Relaxed structures from a DFT study of an adatom of O on free-standing monolayer GeSe (puckered)

They can include metastable forms and reference structures, such as a clean host or a free molecule. Learned potentials proposed many of the starting structures, and made any amorphous part.

A slab (Ge50OSe50, charge +2), relaxed in HSE06:
101
Lattice="18.9911 0 0 0 23.0254 0 0 0 19" pbc="T T F"
Se 5.712 21.456 7.383
Ge 3.797 18.226 7.462
Ge 15.12 18.299 7.595
Ge 18.949 18.291 7.601
Ge 7.551 18.415 7.631
Ge 11.354 18.399 7.638
Ge 0.001 13.715 7.684
Ge 3.831 13.665 7.66
Ge 7.619 13.656 7.656
Ge 11.341 13.707 7.666
Ge 15.139 13.739 7.681
Se 1.909 16.559 7.695
Se 5.756 16.613 7.75
Se 13.172 16.596 7.739
Se 17.05 16.568 7.712
Se 1.952 21.089 7.742
Se 17.039 21.096 7.724
Ge 0.019 22.774 7.685
Ge 11.54 0.154 7.801
Ge 7.761 0.26 7.777
Ge 7.598 9.037 7.845
Ge 11.354 9.01 7.808
Ge 15.168 9.156 7.822
Se 5.726 11.943 7.848
Se 9.496 11.932 7.839
Se 9.582 21.491 7.782
Ge 15.256 22.943 7.769
Ge 11.422 4.651 7.929
Ge 0.026 9.231 7.895
Ge 3.861 9.175 7.88
Se 1.91 11.976 7.87
Se 13.241 12.003 7.852
Se 17.066 12.02 7.864
Se 9.405 16.744 7.865
Se 13.327 21.33 7.888
Se 17.233 2.844 8.028
Se 9.486 2.882 7.999
Se 13.397 2.942 7.986
Ge 15.289 4.668 7.985
Se 13.316 7.336 7.998
Ge 0.262 4.463 8.078
Ge 7.442 4.497 8.072
Se 9.467 7.258 8.057
Se 5.688 7.361 8.105
Se 1.937 7.504 8.086
Se 17.102 7.489 8.072
Ge 3.717 22.964 8.089
Se 5.538 2.7 8.346
Ge 3.589 4.441 8.403
Se 1.793 2.806 9.172
Ge 5.527 20.61 9.581
Se 3.859 18.915 9.964
Ge 17.352 1.622 10.076
Se 3.829 14.318 10.111
Se 7.601 14.29 10.12
Se 0.007 14.366 10.133
Se 11.324 14.358 10.125
Se 15.131 14.369 10.125
Se 15.127 18.807 10.06
Se 18.958 18.794 10.078
Se 11.327 19.005 10.099
Se 11.39 9.693 10.233
Ge 1.924 16.047 10.178
Ge 5.729 16.012 10.237
Ge 13.226 16.1 10.217
Ge 17.048 16.087 10.197
Se 7.466 19.32 10.156
Ge 1.82 20.538 10.186
Ge 17.069 20.56 10.21
Ge 9.594 20.911 10.228
Se 0.047 23.004 10.182
Se 7.795 0.459 10.287
Se 15.263 0.507 10.347
Se 11.528 0.619 10.292
Se 7.627 9.74 10.274
Se 3.83 9.809 10.325
Se 15.152 9.809 10.263
Se 18.976 9.849 10.332
Ge 5.765 11.504 10.345
Ge 9.521 11.451 10.322
Ge 13.219 11.493 10.329
Ge 17.045 11.566 10.347
Ge 9.445 16.04 10.321
Ge 13.323 20.585 10.32
Ge 13.389 2.401 10.43
Se 11.426 5.059 10.41
Se 15.235 5.192 10.428
Se 0.005 5.55 10.393
Ge 1.922 11.557 10.366
Ge 9.608 2.328 10.451
Se 7.575 5.073 10.51
Ge 9.493 6.787 10.538
Ge 13.285 6.866 10.483
Ge 16.946 7.122 10.546
Ge 5.799 6.984 10.6
Ge 2.012 7.199 10.58
Se 4.414 22.497 10.574
Ge 5.737 1.83 10.679
Se 3.832 5.376 10.703
O 17.855 2.712 11.346
Ge 0.573 3.273 11.617

A slab (Ge50OSe50, charge +1, net moment 1 μB), relaxed in HSE06:
101
Lattice="18.9911 0 0 0 23.0254 0 0 0 19" pbc="T T F"
Se 5.746 21.348 7.527
Ge 3.837 13.743 7.647
Ge 7.624 13.739 7.636
Ge 11.37 13.768 7.646
Ge 0 18.348 7.628
Ge 11.405 18.342 7.596
Ge 15.167 18.293 7.576
Ge 3.85 18.371 7.602
Ge 7.612 18.43 7.646
Ge 7.694 0.089 7.73
Ge 11.369 9.076 7.746
Ge 0.028 13.762 7.653
Ge 15.18 13.779 7.651
Se 13.248 16.556 7.684
Se 17.102 16.589 7.696
Se 1.952 16.657 7.736
Se 9.474 16.672 7.744
Se 1.951 21.104 7.699
Se 17.035 21.115 7.707
Ge 0.031 22.785 7.658
Ge 15.227 22.935 7.734
Ge 11.477 0.072 7.767
Ge 7.606 9.102 7.778
Ge 3.871 9.224 7.806
Ge 15.168 9.182 7.759
Ge 0.031 9.26 7.822
Se 1.93 12.021 7.813
Se 5.73 12.015 7.8
Se 9.503 12.003 7.783
Se 13.276 12.048 7.782
Se 17.102 12.049 7.794
Se 5.754 16.665 7.753
Se 9.577 21.369 7.781
Se 13.351 2.944 7.933
Se 17.2 2.865 7.941
Ge 11.361 4.633 7.883
Ge 15.242 4.669 7.908
Se 13.309 7.377 7.935
Se 13.32 21.301 7.868
Ge 3.769 22.983 7.898
Se 9.459 2.871 7.992
Ge 0.247 4.468 7.964
Ge 7.455 4.524 7.99
Se 9.482 7.338 7.973
Se 5.698 7.414 8.014
Se 1.95 7.542 7.987
Se 17.104 7.511 7.982
Se 5.565 2.764 8.26
Ge 3.599 4.447 8.281
Se 1.781 2.806 9.032
Ge 5.638 20.79 9.911
Ge 17.325 1.648 9.995
Se 15.162 18.793 10.037
Se 7.619 14.344 10.093
Se 0.031 14.375 10.102
Se 3.837 14.358 10.098
Se 11.364 14.364 10.102
Se 15.182 14.361 10.1
Se 11.397 18.9 10.068
Se 18.98 18.855 10.096
Se 3.887 18.996 10.082
Se 7.61 19.067 10.116
Se 0.016 0.013 10.153
Se 7.708 0.369 10.24
Se 11.495 0.597 10.247
Se 7.632 9.79 10.208
Se 11.404 9.756 10.169
Se 15.172 9.836 10.195
Ge 1.936 16.088 10.198
Ge 5.74 16.075 10.215
Ge 9.487 16.095 10.21
Ge 13.276 16.094 10.165
Ge 17.089 16.095 10.172
Ge 1.878 20.597 10.154
Ge 17.077 20.588 10.195
Ge 9.567 20.711 10.226
Se 15.233 0.543 10.297
Se 15.222 5.212 10.346
Se 0.018 5.559 10.28
Se 3.84 9.844 10.253
Se 0.002 9.864 10.258
Ge 9.527 11.509 10.256
Ge 13.25 11.541 10.252
Ge 1.932 11.585 10.299
Ge 5.767 11.552 10.284
Ge 17.07 11.587 10.271
Ge 13.331 20.535 10.292
Ge 9.519 2.231 10.423
Ge 13.323 2.4 10.374
Se 11.407 5.11 10.351
Se 7.583 5.15 10.42
Ge 13.274 6.893 10.414
Ge 16.951 7.123 10.449
Se 4.067 22.933 10.396
Ge 9.493 6.854 10.453
Ge 5.791 7.019 10.505
Ge 2.019 7.208 10.473
Ge 5.693 1.887 10.622
Se 3.833 5.391 10.584
O 17.845 2.757 11.247
Ge 0.59 3.263 11.473

A slab (Ge50OSe50), relaxed in HSE06:
101
Lattice="18.9911 0 0 0 23.0254 0 0 0 19" pbc="T T F"
Se 2.057 20.898 7.588
Ge 18.938 18.166 7.769
Ge 15.173 18.204 7.927
Ge 3.903 22.776 7.863
Se 17.068 16.433 8.004
Ge 11.407 18.208 7.998
Se 5.858 21.102 7.997
Ge 7.723 22.898 7.984
Ge 11.451 22.945 8.015
Ge 15.142 22.895 7.955
Se 17.017 3.213 8.063
Ge 11.31 4.653 8.141
Ge 15.071 4.873 8.146
Ge 0.026 13.693 8.061
Ge 15.168 13.696 8.089
Ge 3.818 13.754 8.12
Se 13.302 16.46 8.088
Se 1.961 16.636 8.097
Ge 7.64 18.336 8.132
Ge 3.845 18.441 8.067
Se 9.608 21.188 8.142
Se 13.308 21.177 8.144
Se 17.079 21.247 8.108
Se 9.45 2.87 8.216
Se 13.284 3.011 8.176
Ge 7.483 4.557 8.189
Ge 0.111 4.664 8.162
Ge 3.847 9.236 8.224
Ge 7.551 9.167 8.214
Ge 11.291 9.231 8.219
Ge 0.019 9.257 8.208
Ge 15.127 9.256 8.185
Se 1.935 11.989 8.249
Se 13.254 11.992 8.243
Se 17.104 11.981 8.218
Ge 7.573 13.83 8.207
Ge 11.357 13.777 8.161
Se 9.519 16.504 8.184
Se 5.59 2.807 8.317
Se 1.939 7.544 8.327
Se 13.211 7.532 8.31
Se 17.066 7.54 8.293
Se 5.71 12.055 8.297
Se 9.439 12.075 8.295
Se 5.711 16.642 8.313
Ge 3.591 4.439 8.399
Se 5.673 7.433 8.367
Se 9.438 7.447 8.351
Ge 18.988 22.987 8.51
Se 1.66 2.794 8.927
Ge 17.413 1.525 9.796
Ge 1.686 20.413 9.844
Se 18.908 18.809 10.236
Se 3.907 0.141 10.323
Se 15.23 0.6 10.423
Se 11.459 18.814 10.448
Se 15.207 18.766 10.368
Se 7.699 0.383 10.455
Se 11.493 0.564 10.457
Se 0.025 14.332 10.497
Se 15.213 14.296 10.536
Ge 17.088 16.029 10.497
Se 7.652 18.929 10.532
Ge 17.069 20.627 10.538
Ge 5.625 21.049 10.502
Ge 9.522 2.203 10.636
Ge 13.315 2.373 10.597
Se 11.349 5.131 10.621
Se 15.131 5.276 10.619
Se 18.957 5.458 10.604
Se 15.164 9.794 10.647
Se 11.405 14.337 10.608
Se 3.783 14.36 10.569
Ge 1.899 16.082 10.581
Ge 13.313 16.055 10.585
Se 3.646 19.242 10.559
Ge 13.352 20.499 10.583
Ge 9.553 20.564 10.615
Ge 5.645 1.926 10.678
Se 7.55 5.077 10.652
Ge 16.934 7.1 10.748
Se 0 9.786 10.663
Se 3.817 9.8 10.683
Se 7.575 9.789 10.664
Se 11.339 9.801 10.668
Ge 1.913 11.521 10.729
Ge 13.24 11.53 10.712
Ge 17.081 11.519 10.698
Se 7.589 14.382 10.673
Ge 5.696 16.097 10.75
Ge 9.508 16.123 10.668
Se 3.782 5.218 10.773
Ge 9.425 6.822 10.795
Ge 5.721 6.876 10.824
Ge 13.187 6.937 10.767
Ge 1.975 7.059 10.793
Ge 5.711 11.537 10.763
Ge 9.45 11.539 10.756
Se 0.644 22.257 10.849
O 18.115 2.335 11.209
Ge 0.783 2.997 11.412

A slab (Ge50OSe50), relaxed in HSE06:
101
Lattice="18.9911 0 0 0 23.0254 0 0 0 19" pbc="T T F"
Ge 0.091 18.191 7.722
Se 17.032 20.89 7.726
Ge 11.373 4.517 7.81
Ge 15.203 4.642 7.791
Ge 0.044 4.73 7.786
Ge 0.024 9.22 7.795
Ge 3.856 9.205 7.829
Ge 7.626 9.174 7.848
Ge 11.371 9.168 7.818
Ge 15.16 9.205 7.791
Ge 0.01 13.756 7.806
Ge 3.858 13.768 7.849
Ge 15.169 13.756 7.809
Ge 15.295 22.834 7.763
Se 13.329 2.849 7.873
Se 17.166 3.004 7.936
Ge 7.58 4.484 7.888
Ge 3.832 4.592 7.867
Se 1.94 7.496 7.918
Se 13.278 7.451 7.909
Se 17.089 7.5 7.873
Se 1.935 12.048 7.91
Se 13.26 12.044 7.928
Se 17.081 12.03 7.897
Ge 7.625 13.792 7.869
Ge 11.383 13.8 7.887
Se 1.985 16.491 7.882
Se 17.067 16.604 7.9
Ge 3.812 18.372 7.92
Ge 15.165 18.376 7.894
Ge 11.37 23.005 7.909
Se 9.487 2.756 8.018
Se 1.884 2.948 7.971
Se 9.497 7.422 7.95
Se 5.73 7.451 7.95
Se 5.755 12.036 7.965
Se 9.508 12.054 7.97
Se 5.733 16.674 7.998
Ge 11.406 18.437 7.974
Ge 7.603 18.453 7.969
Se 13.29 21.253 7.994
Ge 7.494 23.001 8.007
Ge 3.642 0.029 8.134
Se 5.659 2.793 8.085
Se 13.254 16.646 8.089
Se 9.506 16.728 8.087
Se 9.451 21.291 8.063
Se 5.575 21.297 8.176
Se 1.701 21.44 8.422
Ge 18.64 0.049 9.085
Ge 17.234 20.179 9.952
Se 15.383 0.617 10.144
Se 0.068 18.626 10.233
O 0.04 1.624 10.292
Ge 13.447 2.267 10.314
Se 7.614 5.137 10.322
Se 11.42 5.109 10.258
Se 3.812 5.221 10.319
Se 15.195 5.211 10.251
Se -0.001 5.288 10.271
Ge 17.053 6.986 10.338
Se 7.623 9.724 10.31
Se 11.396 9.737 10.28
Se 15.182 9.747 10.254
Se 0.009 9.76 10.254
Se 3.824 9.763 10.29
Se -0.001 14.286 10.267
Se 3.844 14.294 10.315
Se 15.186 14.275 10.277
Se 7.615 14.35 10.33
Ge 1.934 15.995 10.347
Se 11.474 0.539 10.351
Ge 17.339 2.572 10.428
Ge 9.528 6.842 10.405
Ge 5.745 6.908 10.412
Ge 13.267 6.891 10.367
Ge 1.946 6.985 10.385
Ge 1.916 11.49 10.37
Ge 5.741 11.471 10.421
Ge 9.508 11.465 10.424
Ge 13.281 11.472 10.384
Ge 17.085 11.479 10.357
Se 11.379 14.3 10.367
Ge 17.085 16.002 10.37
Ge 5.71 16.081 10.449
Se 3.788 18.811 10.382
Se 7.592 18.985 10.43
Se 15.229 18.951 10.432
Se 11.439 19.065 10.422
Se 7.56 0.552 10.454
Se 3.64 0.707 10.537
Ge 9.514 2.244 10.486
Ge 1.699 2.597 10.48
Ge 13.288 15.997 10.504
Ge 9.503 16.067 10.519
Ge 9.473 20.759 10.519
Ge 13.302 20.838 10.456
Ge 5.634 2.319 10.569
Ge 5.61 20.624 10.591
Ge 1.815 20.536 10.735
Se 18.048 21.884 11.278

A slab (Ge50OSe50, charge -1, net moment 1 μB), relaxed in HSE06:
101
Lattice="18.9911 0 0 0 23.0254 0 0 0 19" pbc="T T F"
Ge 0 9.181 7.341
Ge 3.786 9.199 7.32
Ge 7.595 9.241 7.291
Ge 11.397 9.241 7.291
Ge 15.206 9.198 7.321
Se 9.496 11.984 7.27
Se 1.892 7.44 7.439
Se 17.1 7.44 7.44
Se 5.693 7.48 7.386
Se 9.496 7.502 7.367
Se 13.299 7.479 7.387
Se 5.644 12.077 7.379
Se 13.348 12.077 7.381
Ge 7.591 13.77 7.392
Ge 11.401 13.77 7.393
Ge 7.611 4.436 7.495
Ge 11.381 4.436 7.495
Ge 3.845 4.549 7.514
Ge 15.148 4.549 7.515
Ge 0.001 4.592 7.531
Se 1.881 12.159 7.516
Se 17.111 12.158 7.517
Ge 3.787 13.888 7.543
Ge 15.204 13.887 7.545
Ge 0 13.932 7.639
Se 1.921 2.883 7.72
Se 17.072 2.883 7.721
Se 5.738 16.595 7.687
Se 9.496 16.606 7.707
Se 13.254 16.595 7.691
Se 9.496 2.709 7.804
Se 5.695 2.768 7.795
Se 13.298 2.768 7.796
Ge 7.613 18.341 7.773
Ge 11.38 18.341 7.774
Se 1.875 16.68 7.877
Se 17.117 16.681 7.879
Ge 3.832 18.368 8.011
Ge 15.16 18.369 8.013
Ge 7.511 22.876 7.973
Ge 11.481 22.876 7.973
Se 9.496 21.223 8.071
Ge 0.001 22.798 8.114
Ge 3.643 22.796 8.114
Ge 15.351 22.796 8.115
Ge 0.001 18.462 8.27
Se 5.615 21.152 8.256
Se 13.377 21.152 8.255
Se 1.812 21.162 8.733
Se 17.182 21.162 8.735
Se 7.597 9.787 9.748
Se 11.395 9.786 9.748
Ge 9.496 11.56 9.735
Ge 9.496 7.031 9.838
Se 0 9.762 9.8
Se 3.798 9.757 9.778
Se 15.194 9.756 9.779
Ge 5.696 11.515 9.826
Ge 13.296 11.514 9.827
Se 3.835 5.303 9.924
Se 7.615 5.292 9.866
Se 11.377 5.292 9.866
Se 15.157 5.303 9.925
Ge 1.919 7.015 9.919
Ge 5.734 7.037 9.859
Ge 13.258 7.037 9.86
Ge 17.074 7.015 9.92
Ge 1.902 11.497 9.933
Ge 17.089 11.496 9.934
Se 7.613 14.093 9.867
Se 11.379 14.093 9.868
Se 0.001 5.282 9.962
Se 3.846 14.24 10.025
Se 15.146 14.24 10.027
Se 0 14.253 10.127
Ge 9.496 15.783 10.108
Ge 5.715 16.01 10.136
Ge 13.277 16.011 10.14
Ge 1.923 2.61 10.229
Ge 17.069 2.61 10.23
Ge 9.496 2.332 10.309
Ge 5.723 2.417 10.305
Ge 13.269 2.417 10.305
Ge 1.927 15.995 10.289
Ge 17.065 15.995 10.291
Se 7.673 18.72 10.274
Se 11.32 18.721 10.275
Se 7.585 0.622 10.356
Se 11.407 0.622 10.357
Se 3.776 0.793 10.408
Se 15.217 0.793 10.409
Se 0.001 1.002 10.358
Se 3.986 18.418 10.46
Se 15.007 18.423 10.461
Ge 9.496 20.485 10.482
Ge 5.672 20.27 10.653
Ge 13.32 20.272 10.653
Se 0.003 18.412 10.755
Ge 1.56 20.516 11.33
Ge 17.441 20.517 11.333
O 0.005 21.334 11.73

A slab (Ge50OSe50, charge -1, net moment 1 μB), relaxed in HSE06:
101
Lattice="18.9911 0 0 0 23.0254 0 0 0 19" pbc="T T F"
Se 17.017 3.18 7.799
Ge 11.366 13.777 7.839
Ge 15.19 13.788 7.848
Ge 11.424 18.289 7.801
Ge 15.184 18.306 7.834
Ge 11.294 4.624 7.934
Ge 15.094 4.825 7.902
Ge 3.829 9.247 7.933
Ge 7.529 9.157 7.923
Ge 11.31 9.208 7.914
Ge 0.018 9.273 7.912
Ge 15.148 9.255 7.88
Se 13.283 12.054 7.931
Ge 0.017 13.816 7.868
Ge 3.809 13.845 7.885
Ge 7.598 13.829 7.874
Se 13.3 16.539 7.887
Se 5.749 16.638 7.94
Se 9.534 16.582 7.912
Se 17.114 16.63 7.938
Ge 0.013 18.431 7.946
Ge 3.859 18.442 7.95
Ge 7.647 18.365 7.859
Ge 7.633 22.95 7.943
Ge 15.195 22.893 7.882
Ge 11.428 23.007 7.893
Se 13.275 2.977 7.979
Ge 7.411 4.496 8.048
Ge 0.103 4.65 8.001
Se 13.239 7.516 8.028
Se 1.927 7.562 8.046
Se 17.077 7.557 8.007
Se 9.463 12.049 7.953
Se 1.918 12.092 7.99
Se 5.693 12.114 7.986
Se 17.111 12.071 7.958
Se 1.925 16.715 7.987
Se 1.988 21.047 7.954
Se 5.789 21.172 7.99
Se 13.297 21.232 8.001
Se 9.574 21.257 7.988
Se 9.414 2.86 8.082
Se 5.644 7.438 8.111
Se 9.431 7.446 8.068
Se 17.062 21.144 8.059
Ge 3.842 22.898 8.103
Ge 3.563 4.362 8.235
Ge 0.055 22.834 8.18
Se 5.556 2.73 8.303
Se 1.626 2.75 8.689
Ge 17.311 1.557 9.699
Se 11.455 0.6 10.336
Se 15.139 0.59 10.347
Se 11.358 9.815 10.349
Se 15.166 9.835 10.33
Se 11.392 14.311 10.293
Se 15.199 14.332 10.302
Se 0.016 14.388 10.318
Se 3.815 14.416 10.336
Se 7.617 14.373 10.327
Se 15.139 18.785 10.291
Se 7.692 18.891 10.304
Se 11.434 18.851 10.263
Se 7.687 0.405 10.412
Ge 13.285 2.405 10.419
Se 11.359 5.182 10.389
Se 15.176 5.274 10.361
Se 18.965 5.454 10.412
Se 7.567 9.814 10.355
Se 18.988 9.835 10.368
Se 3.809 9.858 10.38
Ge 9.461 11.547 10.417
Ge 5.709 11.578 10.449
Ge 13.256 11.555 10.396
Ge 17.076 11.558 10.421
Ge 13.289 16.049 10.36
Ge 1.913 16.142 10.43
Ge 5.731 16.147 10.398
Ge 9.522 16.082 10.383
Ge 17.087 16.095 10.392
Se 3.915 18.877 10.408
Se 18.975 18.9 10.415
Ge 9.557 20.6 10.429
Ge 13.31 20.554 10.438
Ge 1.949 20.651 10.408
Se 3.866 0.161 10.55
Ge 9.477 2.231 10.518
Se 7.539 5.152 10.471
Ge 9.433 6.884 10.525
Ge 13.25 6.948 10.489
Ge 1.897 7.086 10.526
Ge 17.03 7.086 10.478
Ge 1.904 11.572 10.453
Ge 17.037 20.567 10.513
Ge 5.743 20.702 10.463
Se 3.727 5.253 10.57
Ge 5.658 6.913 10.58
Ge 5.614 1.928 10.716
Se 0.127 22.821 10.674
O 17.979 2.62 10.949
Ge 0.782 2.341 11.201

A slab (Ge50OSe50, charge -2), relaxed in HSE06:
101
Lattice="18.9911 0 0 0 23.0254 0 0 0 19" pbc="T T F"
Se 16.989 3.385 7.758
Ge 15.115 22.766 7.945
Ge 15.024 4.989 8.012
Se 13.221 3.098 8.061
Ge 0.183 4.68 8.123
Ge 11.217 4.689 8.083
Ge 15.177 9.278 8.136
Ge 11.402 22.913 8.087
Ge 7.377 4.467 8.229
Se 13.226 7.586 8.213
Se 17.125 7.571 8.18
Ge 0.061 9.292 8.175
Ge 3.837 9.297 8.225
Ge 7.498 9.26 8.23
Ge 11.291 9.316 8.221
Se 13.34 11.978 8.245
Ge 11.399 13.692 8.199
Ge 15.218 13.742 8.207
Ge 7.696 18.165 8.217
Ge 11.435 18.171 8.171
Ge 15.168 18.246 8.185
Ge 7.624 22.821 8.24
Se 9.391 2.867 8.261
Se 1.961 7.583 8.275
Se 9.395 7.556 8.294
Se 9.486 12.006 8.255
Se 17.149 12.055 8.288
Se 5.662 12.204 8.34
Ge 0.023 13.845 8.252
Ge 7.596 13.906 8.32
Ge 3.803 13.954 8.311
Se 9.611 16.422 8.326
Se 5.83 16.468 8.276
Se 13.322 16.452 8.265
Se 17.107 16.609 8.323
Se 13.236 21.128 8.251
Se 16.985 21.111 8.316
Se 9.578 21.164 8.3
Ge 3.591 4.295 8.389
Se 5.644 7.496 8.359
Se 1.93 12.15 8.351
Se 1.878 16.764 8.384
Ge 3.788 18.547 8.413
Ge 18.969 18.47 8.366
Se 2.138 20.776 8.43
Se 5.869 20.988 8.403
Ge 3.889 22.671 8.432
Se 5.568 2.671 8.51
Ge 18.871 22.894 8.487
Se 1.636 2.689 8.755
Ge 17.277 1.645 9.45
Se 15.157 0.713 10.296
Se 11.486 0.641 10.483
Ge 13.298 2.471 10.485
Se 11.335 5.231 10.539
Se 15.175 5.281 10.483
Se 7.534 5.152 10.645
Se 18.981 5.394 10.553
Ge 17.062 7.052 10.635
Se 15.216 9.741 10.607
Se 0.026 9.779 10.647
Se 11.467 18.815 10.616
Se 15.115 18.776 10.624
Se 7.728 0.415 10.668
Ge 9.499 2.245 10.699
Se 3.729 5.188 10.732
Ge 9.407 6.913 10.724
Ge 1.911 7.017 10.737
Ge 13.248 6.976 10.655
Se 11.374 9.773 10.672
Se 3.806 9.857 10.68
Se 7.539 9.852 10.675
Ge 13.295 11.468 10.707
Ge 17.103 11.482 10.736
Ge 9.459 11.576 10.715
Se 11.477 14.155 10.671
Se 15.229 14.254 10.667
Se 0.005 14.386 10.702
Ge 13.313 15.94 10.734
Ge 5.712 16.242 10.741
Se 7.804 18.751 10.673
Ge 9.591 20.536 10.75
Ge 13.312 20.548 10.716
Se 3.922 0.146 10.847
O 17.973 2.51 10.832
Ge 5.639 6.871 10.802
Ge 1.902 11.549 10.787
Ge 5.69 11.615 10.783
Se 7.685 14.228 10.78
Se 3.785 14.484 10.765
Ge 9.576 15.898 10.802
Ge 17.074 16.068 10.769
Ge 1.884 16.193 10.819
Se 18.879 18.959 10.827
Ge 16.959 20.637 10.806
Ge 5.631 1.918 10.946
Se 4.063 18.6 10.873
Ge 5.831 20.449 10.877
Ge 1.905 20.726 10.894
Se 0.201 22.687 10.937
Ge 0.736 2.241 11.242

A slab (Ge50OSe50, charge -2), relaxed in HSE06:
101
Lattice="18.9911 0 0 0 23.0254 0 0 0 19" pbc="T T F"
Ge -0.001 9.196 7.335
Ge 3.787 9.205 7.312
Ge 7.596 9.236 7.276
Ge 11.394 9.236 7.277
Ge 15.203 9.205 7.313
Se 9.495 12.002 7.26
Se 5.651 12.085 7.347
Se 13.338 12.084 7.347
Ge 7.594 13.781 7.306
Ge 11.396 13.78 7.305
Se 5.691 7.488 7.421
Se 9.495 7.501 7.404
Se 13.299 7.488 7.422
Ge 3.793 13.891 7.438
Ge 15.197 13.89 7.438
Ge 7.604 4.475 7.54
Ge 11.385 4.475 7.541
Se 1.889 7.458 7.471
Se 17.1 7.458 7.471
Se 1.883 12.162 7.459
Se 17.107 12.161 7.459
Ge -0.001 13.936 7.525
Ge -0.001 4.6 7.583
Ge 3.832 4.568 7.562
Ge 15.157 4.569 7.563
Se 5.736 16.64 7.59
Se 13.253 16.639 7.592
Se 9.495 16.656 7.605
Ge 7.606 18.386 7.665
Ge 11.384 18.385 7.665
Se 9.495 2.761 7.845
Se 1.918 2.9 7.81
Se 17.071 2.901 7.811
Se 1.875 16.713 7.788
Se 17.113 16.713 7.79
Se 5.692 2.808 7.856
Se 13.298 2.809 7.858
Ge 3.821 18.411 7.869
Ge 15.168 18.411 7.87
Se 9.495 21.289 8.046
Ge 7.512 22.942 7.965
Ge 11.478 22.942 7.965
Ge -0.002 18.508 8.103
Ge 3.639 22.88 8.143
Ge 15.351 22.88 8.144
Se 5.618 21.232 8.229
Se 13.372 21.233 8.231
Ge -0.002 22.908 8.185
Se 1.808 21.256 8.737
Se 17.181 21.255 8.74
Se 3.794 9.803 9.748
Se 7.594 9.823 9.708
Se 11.395 9.823 9.708
Se 15.196 9.803 9.749
Ge 9.494 11.588 9.734
Se 0 9.817 9.772
Ge 5.7 11.551 9.801
Ge 13.289 11.55 9.801
Se 7.61 14.163 9.763
Se 11.379 14.161 9.763
Se 7.613 5.332 9.901
Se 11.376 5.332 9.902
Ge 5.732 7.077 9.902
Ge 9.494 7.066 9.883
Ge 13.257 7.077 9.903
Ge 1.905 11.546 9.885
Ge 17.085 11.546 9.885
Se 3.845 14.284 9.908
Se 15.144 14.282 9.908
Se 0 5.333 9.992
Se 3.833 5.354 9.953
Se 15.157 5.355 9.954
Ge 1.916 7.058 9.956
Ge 17.074 7.059 9.957
Se -0.001 14.289 10.004
Ge 9.494 15.845 10.004
Ge 13.278 16.049 10.033
Ge 5.71 16.053 10.032
Ge 1.924 16.028 10.188
Ge 17.065 16.027 10.189
Se 7.665 18.742 10.17
Se 11.324 18.742 10.17
Ge 9.494 2.362 10.344
Ge 1.932 2.646 10.325
Ge 17.058 2.647 10.326
Se 3.965 18.476 10.319
Se 15.025 18.479 10.319
Se 7.591 0.651 10.364
Se 11.399 0.652 10.363
Ge 5.732 2.446 10.362
Ge 13.257 2.447 10.364
Ge 9.495 20.489 10.426
Se 3.79 0.822 10.456
Se 15.199 0.824 10.458
Se -0.001 1.045 10.452
Se -0.001 18.462 10.601
Ge 5.668 20.289 10.585
Ge 13.322 20.289 10.587
Ge 1.555 20.519 11.287
Ge 17.438 20.519 11.29
O 0.001 21.322 11.74

A slab (Ge50OSe50, charge +2), relaxed in rev-vdW-DF2:
101
Lattice="19.7983 0 0 0 21.4263 0 0 0 19" pbc="T T F"
Se 5.953 19.833 7.39
Ge 3.951 17.045 7.524
Se 1.988 15.346 7.589
Se 6.009 15.406 7.616
Se 1.985 11.11 7.726
Se 5.989 11.082 7.68
Se 9.941 11.061 7.704
Ge 3.989 12.823 7.681
Ge 7.969 12.815 7.679
Ge 11.865 12.863 7.74
Se 13.778 15.44 7.683
Se 17.803 15.394 7.677
Se 9.846 15.525 7.737
Ge 19.764 17.134 7.704
Ge 7.905 17.233 7.686
Ge 15.808 17.173 7.745
Se 2.045 19.658 7.74
Se 9.952 19.869 7.734
Ge 8.063 0.274 7.81
Se 9.92 2.628 7.835
Ge 7.903 8.528 7.838
Se 13.83 11.118 7.758
Se 17.793 11.138 7.76
Ge 15.797 12.893 7.761
Ge 19.788 12.868 7.752
Ge 11.865 17.238 7.754
Se 17.817 19.664 7.764
Se 13.885 19.758 7.805
Ge 15.849 0.001 7.904
Ge 11.95 0.183 7.869
Se 13.944 2.626 7.912
Ge 11.932 4.396 7.946
Se 9.899 6.737 7.881
Se 5.933 6.793 7.925
Se 13.916 6.8 7.876
Se 2.021 6.898 7.934
Ge 11.867 8.531 7.855
Ge 0.036 8.634 7.915
Ge 4.007 8.615 7.871
Ge 15.867 8.612 7.889
Ge 0.099 21.394 7.859
Ge 3.961 0.07 8.039
Se 5.846 2.548 8.012
Ge 7.838 4.346 7.989
Ge 15.893 4.413 8.047
Se 17.836 6.872 7.966
Se 17.931 2.587 8.087
Ge 0.24 4.204 8.16
Ge 3.739 4.188 8.238
Se 1.928 2.447 8.988
Ge 5.765 19.151 9.679
Ge 2.007 14.998 10.117
Se 4.015 17.462 10.106
Ge 17.927 1.472 10.226
Ge 6.018 10.805 10.228
Ge 9.92 10.763 10.244
Se 7.951 13.249 10.203
Se 4.01 13.271 10.2
Ge 5.984 14.99 10.158
Ge 9.873 15.035 10.248
Ge 17.783 15.043 10.207
Ge 13.83 15.079 10.211
Se 0.029 17.434 10.244
Ge 1.963 19.183 10.223
Ge 9.964 19.5 10.236
Se 8.044 0.453 10.348
Se 7.963 9.027 10.338
Ge 2.01 10.844 10.273
Ge 13.809 10.787 10.292
Ge 17.809 10.841 10.299
Se 0.027 13.301 10.274
Se 11.818 13.323 10.268
Se 15.795 13.311 10.274
Se 15.779 17.457 10.272
Se 11.82 17.604 10.289
Se 7.759 17.825 10.28
Ge 13.856 19.242 10.307
Ge 17.844 19.193 10.287
Se 11.927 0.476 10.407
Ge 9.964 2.272 10.365
Ge 13.839 2.317 10.412
Ge 9.881 6.436 10.408
Ge 13.886 6.51 10.422
Se 11.879 8.994 10.351
Se 0.009 9.118 10.412
Se 4.02 9.102 10.377
Se 15.817 9.074 10.404
Se 0.017 21.384 10.43
Se 15.829 0.335 10.544
Ge 6.036 2.054 10.476
Se 7.9 4.663 10.509
Se 11.915 4.698 10.476
Se 15.854 4.776 10.537
Se 0.076 5.134 10.538
Ge 5.973 6.546 10.473
Ge 2.154 6.736 10.485
Ge 17.703 6.674 10.495
Se 4.011 4.876 10.646
Se 4.581 21.112 10.563
O 18.486 2.59 11.481
Ge 0.55 2.745 11.61
